Relaxed structures from a DFT study of CHC adsorbed on Rh(111) precovered with 7.9 O per nm²

They can include metastable forms and reference structures, such as a clean host or a free molecule. Learned potentials proposed many of the starting structures, and made any amorphous part.

A slab (C2HO8Rh64), relaxed in rev-vdW-DF2 with the first 32 atoms held:
75
Lattice="10.7803 0 0 -5.3901 9.336 0 0 0 22.5" pbc="T T F"
Rh 0 1.556 6
Rh 2.695 1.556 6
Rh 5.39 1.556 6
Rh 8.085 1.556 6
Rh -1.347 3.89 6
Rh 1.347 3.89 6
Rh 4.043 3.89 6
Rh 6.738 3.89 6
Rh -2.695 6.224 6
Rh 0 6.224 6
Rh 2.695 6.224 6
Rh 5.39 6.224 6
Rh -4.043 8.558 6
Rh -1.348 8.558 6
Rh 1.348 8.558 6
Rh 4.043 8.558 6
Rh 1.347 0.778 8.2
Rh 4.043 0.778 8.2
Rh 6.738 0.778 8.2
Rh 9.433 0.778 8.2
Rh 0 3.112 8.2
Rh 2.695 3.112 8.2
Rh 5.39 3.112 8.2
Rh 8.085 3.112 8.2
Rh -1.347 5.446 8.2
Rh 1.347 5.446 8.2
Rh 4.043 5.446 8.2
Rh 6.738 5.446 8.2
Rh -2.695 7.78 8.2
Rh 0 7.78 8.2
Rh 2.695 7.78 8.2
Rh 5.39 7.78 8.2
Rh 5.389 0.004 10.343
Rh -2.694 4.671 10.335
Rh 2.693 4.671 10.344
Rh 5.382 9.332 10.329
Rh 2.698 0.001 10.382
Rh 8.074 0.004 10.396
Rh 1.344 2.331 10.389
Rh 4.048 2.341 10.39
Rh 6.727 2.34 10.394
Rh 9.423 2.323 10.364
Rh 0 4.662 10.385
Rh 5.389 4.657 10.392
Rh -1.347 7 10.384
Rh 1.359 7.01 10.384
Rh 4.036 6.999 10.404
Rh 6.728 7.002 10.367
Rh -0.013 1.542 12.584
Rh 2.658 1.539 12.595
Rh 8.101 1.571 12.635
Rh 1.28 3.844 12.648
Rh -1.333 3.887 12.569
Rh -2.698 6.25 12.561
Rh -0.086 6.175 12.609
Rh 5.401 6.259 12.62
Rh -4.03 8.546 12.572
Rh -1.406 8.523 12.646
Rh 4.025 8.561 12.594
Rh 5.39 1.593 12.717
Rh 4.05 3.893 12.727
Rh 6.748 3.907 12.707
Rh 2.692 6.267 12.685
Rh 1.343 8.545 12.688
O 3.967 0.753 13.846
O 1.275 5.427 13.833
O 6.779 0.782 13.886
O 2.619 3.055 13.861
O 8.196 3.159 13.878
O 4.073 5.52 13.886
O 6.811 5.549 13.865
O -0.066 7.711 13.853
C -5.219 9.218 13.905
C 9.848 0.532 14.285
H 9.313 0.844 15.179

A slab (C2HO8Rh64), relaxed in rev-vdW-DF2 with the first 32 atoms held:
75
Lattice="10.7803 0 0 -5.3901 9.336 0 0 0 22.5" pbc="T T F"
Rh 0 1.556 6
Rh 2.695 1.556 6
Rh 5.39 1.556 6
Rh 8.085 1.556 6
Rh -1.347 3.89 6
Rh 1.347 3.89 6
Rh 4.043 3.89 6
Rh 6.738 3.89 6
Rh -2.695 6.224 6
Rh 0 6.224 6
Rh 2.695 6.224 6
Rh 5.39 6.224 6
Rh -4.043 8.558 6
Rh -1.348 8.558 6
Rh 1.348 8.558 6
Rh 4.043 8.558 6
Rh 1.347 0.778 8.2
Rh 4.043 0.778 8.2
Rh 6.738 0.778 8.2
Rh 9.433 0.778 8.2
Rh 0 3.112 8.2
Rh 2.695 3.112 8.2
Rh 5.39 3.112 8.2
Rh 8.085 3.112 8.2
Rh -1.347 5.446 8.2
Rh 1.347 5.446 8.2
Rh 4.043 5.446 8.2
Rh 6.738 5.446 8.2
Rh -2.695 7.78 8.2
Rh 0 7.78 8.2
Rh 2.695 7.78 8.2
Rh 5.39 7.78 8.2
Rh 9.425 2.334 10.34
Rh 2.698 4.662 10.341
Rh 2.695 -0.001 10.396
Rh 5.385 0.001 10.358
Rh 8.068 0.012 10.385
Rh 1.362 2.326 10.369
Rh 4.051 2.343 10.365
Rh 6.744 2.334 10.391
Rh 5.397 4.649 10.39
Rh -2.693 4.681 10.367
Rh -0.003 4.667 10.397
Rh -1.348 6.999 10.39
Rh 1.359 7 10.355
Rh 4.05 6.978 10.374
Rh 6.726 7.011 10.385
Rh -5.384 9.329 10.352
Rh -0.021 1.638 12.511
Rh 3.921 8.497 12.497
Rh 2.669 1.558 12.623
Rh 5.409 1.579 12.59
Rh -1.37 3.896 12.583
Rh -0.069 6.202 12.637
Rh 5.362 6.238 12.615
Rh -2.706 6.254 12.638
Rh 1.339 8.55 12.572
Rh 6.746 3.787 12.659
Rh 1.27 3.866 12.678
Rh 4.063 3.89 12.712
Rh 2.667 6.214 12.683
Rh -1.383 8.595 12.727
Rh 8.092 1.448 12.782
Rh -4.182 8.624 12.8
C 10.538 0.187 13.808
O 6.733 5.407 13.812
O 0.076 7.793 13.849
O 4.103 0.881 13.856
O 2.629 3.075 13.863
O 8.163 3.088 13.9
O 1.259 5.435 13.868
O 4.053 5.501 13.889
O -2.798 7.788 13.898
C 9.232 0.324 14.236
H 8.77 0.196 15.218

A slab (C2HO8Rh64), relaxed in rev-vdW-DF2 with the first 32 atoms held:
75
Lattice="10.7803 0 0 -5.3901 9.336 0 0 0 22.5" pbc="T T F"
Rh 0 1.556 6
Rh 2.695 1.556 6
Rh 5.39 1.556 6
Rh 8.085 1.556 6
Rh -1.347 3.89 6
Rh 1.347 3.89 6
Rh 4.043 3.89 6
Rh 6.738 3.89 6
Rh -2.695 6.224 6
Rh 0 6.224 6
Rh 2.695 6.224 6
Rh 5.39 6.224 6
Rh -4.043 8.558 6
Rh -1.348 8.558 6
Rh 1.348 8.558 6
Rh 4.043 8.558 6
Rh 1.347 0.778 8.2
Rh 4.043 0.778 8.2
Rh 6.738 0.778 8.2
Rh 9.433 0.778 8.2
Rh 0 3.112 8.2
Rh 2.695 3.112 8.2
Rh 5.39 3.112 8.2
Rh 8.085 3.112 8.2
Rh -1.347 5.446 8.2
Rh 1.347 5.446 8.2
Rh 4.043 5.446 8.2
Rh 6.738 5.446 8.2
Rh -2.695 7.78 8.2
Rh 0 7.78 8.2
Rh 2.695 7.78 8.2
Rh 5.39 7.78 8.2
Rh 5.385 0.003 10.343
Rh -2.69 4.673 10.329
Rh 8.069 0.007 10.393
Rh 10.774 0.001 10.354
Rh 1.344 2.332 10.363
Rh 4.04 2.339 10.398
Rh 6.729 2.338 10.393
Rh 9.435 2.315 10.382
Rh -0.009 4.667 10.379
Rh 2.686 4.663 10.352
Rh 5.395 4.663 10.361
Rh -1.343 7.005 10.4
Rh 1.358 7.011 10.385
Rh 4.034 6.997 10.397
Rh 6.728 6.998 10.362
Rh -2.692 9.335 10.38
Rh 2.657 1.619 12.6
Rh 8.098 1.575 12.629
Rh -1.365 3.906 12.556
Rh 1.282 3.863 12.611
Rh 4.066 3.902 12.587
Rh -0.071 6.178 12.624
Rh 5.375 6.245 12.64
Rh -2.695 6.263 12.574
Rh -4.03 8.525 12.56
Rh 3.989 8.544 12.584
Rh -0.017 1.531 12.737
Rh 5.361 1.609 12.698
Rh 6.75 3.9 12.704
Rh 2.684 6.235 12.679
Rh 1.323 8.544 12.692
Rh -1.421 8.565 12.681
O 3.947 0.826 13.874
O 6.755 0.801 13.871
O 1.368 2.383 13.919
O 8.187 3.162 13.878
O 1.292 5.405 13.858
O 4.045 5.388 13.871
O 6.801 5.542 13.863
O -0.081 7.721 13.867
C 5.529 9.036 13.926
C 9.822 0.355 14.323
H 9.289 0.663 15.22

A slab (C2HO8Rh64), relaxed in rev-vdW-DF2 with the first 32 atoms held:
75
Lattice="10.7803 0 0 -5.3901 9.336 0 0 0 22.5" pbc="T T F"
Rh 0 1.556 6
Rh 2.695 1.556 6
Rh 5.39 1.556 6
Rh 8.085 1.556 6
Rh -1.347 3.89 6
Rh 1.347 3.89 6
Rh 4.043 3.89 6
Rh 6.738 3.89 6
Rh -2.695 6.224 6
Rh 0 6.224 6
Rh 2.695 6.224 6
Rh 5.39 6.224 6
Rh -4.043 8.558 6
Rh -1.348 8.558 6
Rh 1.348 8.558 6
Rh 4.043 8.558 6
Rh 1.347 0.778 8.2
Rh 4.043 0.778 8.2
Rh 6.738 0.778 8.2
Rh 9.433 0.778 8.2
Rh 0 3.112 8.2
Rh 2.695 3.112 8.2
Rh 5.39 3.112 8.2
Rh 8.085 3.112 8.2
Rh -1.347 5.446 8.2
Rh 1.347 5.446 8.2
Rh 4.043 5.446 8.2
Rh 6.738 5.446 8.2
Rh -2.695 7.78 8.2
Rh 0 7.78 8.2
Rh 2.695 7.78 8.2
Rh 5.39 7.78 8.2
Rh 0.01 0.001 10.336
Rh 1.364 2.328 10.317
Rh -0.014 9.328 10.348
Rh 8.062 0.009 10.402
Rh 4.058 2.34 10.372
Rh 6.746 2.338 10.39
Rh 9.414 2.344 10.351
Rh -2.695 4.687 10.388
Rh 0.005 4.66 10.386
Rh 2.693 4.668 10.371
Rh 5.398 4.653 10.401
Rh -1.345 6.995 10.404
Rh 1.35 6.999 10.371
Rh 4.053 6.989 10.364
Rh 6.727 7.012 10.384
Rh -2.696 9.33 10.399
Rh 5.39 1.545 12.54
Rh 0.009 1.624 12.48
Rh 2.683 1.6 12.511
Rh 3.988 8.524 12.487
Rh -1.397 3.9 12.642
Rh 5.362 6.224 12.629
Rh 2.699 6.269 12.628
Rh -1.368 8.584 12.642
Rh 1.297 8.585 12.648
Rh 1.326 3.846 12.69
Rh 4.045 3.849 12.737
Rh 6.721 3.799 12.679
Rh -0.004 6.175 12.683
Rh -2.707 6.332 12.652
Rh 8.144 1.47 12.781
Rh -4.121 8.645 12.863
C 10.562 0.23 13.824
O 6.748 5.432 13.819
O 5.345 0.151 13.897
O 2.679 2.98 13.912
O 8.079 3.062 13.938
O -0.055 4.607 13.908
O 4.012 5.482 13.89
O 1.351 7.024 13.874
O -2.682 7.859 13.948
C 9.242 0.32 14.23
H 8.757 0.134 15.193

A slab (O8Rh64), relaxed in rev-vdW-DF2 with the first 32 atoms held:
72
Lattice="10.7803 0 0 -5.3901 9.336 0 0 0 22.5" pbc="T T F"
Rh 0 1.556 6
Rh 2.695 1.556 6
Rh 5.39 1.556 6
Rh 8.085 1.556 6
Rh -1.347 3.89 6
Rh 1.347 3.89 6
Rh 4.043 3.89 6
Rh 6.738 3.89 6
Rh -2.695 6.224 6
Rh 0 6.224 6
Rh 2.695 6.224 6
Rh 5.39 6.224 6
Rh -4.043 8.558 6
Rh -1.348 8.558 6
Rh 1.348 8.558 6
Rh 4.043 8.558 6
Rh 1.347 0.778 8.2
Rh 4.043 0.778 8.2
Rh 6.738 0.778 8.2
Rh 9.433 0.778 8.2
Rh 0 3.112 8.2
Rh 2.695 3.112 8.2
Rh 5.39 3.112 8.2
Rh 8.085 3.112 8.2
Rh -1.347 5.446 8.2
Rh 1.347 5.446 8.2
Rh 4.043 5.446 8.2
Rh 6.738 5.446 8.2
Rh -2.695 7.78 8.2
Rh 0 7.78 8.2
Rh 2.695 7.78 8.2
Rh 5.39 7.78 8.2
Rh 5.39 0.005 10.34
Rh -2.694 4.67 10.334
Rh 2.696 4.67 10.343
Rh 5.381 9.332 10.34
Rh 2.703 0.002 10.376
Rh 8.069 0.002 10.388
Rh 1.355 2.338 10.378
Rh 4.053 2.342 10.394
Rh 6.724 2.342 10.399
Rh 9.422 2.329 10.357
Rh 0.002 4.665 10.38
Rh 5.391 4.652 10.397
Rh -1.346 7 10.381
Rh 1.357 7.007 10.381
Rh 4.036 6.986 10.393
Rh 6.73 6.995 10.358
Rh -0.005 1.501 12.515
Rh -4.1 8.586 12.517
Rh 4.065 8.576 12.524
Rh 2.635 1.525 12.613
Rh 8.143 1.548 12.644
Rh 1.286 3.844 12.636
Rh -1.325 3.869 12.558
Rh -0.093 6.177 12.605
Rh -2.71 6.263 12.553
Rh 5.403 6.29 12.642
Rh -1.423 8.531 12.636
Rh 5.396 1.591 12.712
Rh 4.062 3.888 12.721
Rh 6.751 3.905 12.701
Rh 2.696 6.263 12.673
Rh 1.363 8.548 12.671
O 3.961 0.746 13.848
O 1.268 5.431 13.823
O -0.065 7.721 13.831
O 6.811 0.772 13.875
O 2.615 3.057 13.856
O 8.217 3.133 13.868
O 4.071 5.523 13.88
O 6.818 5.563 13.866
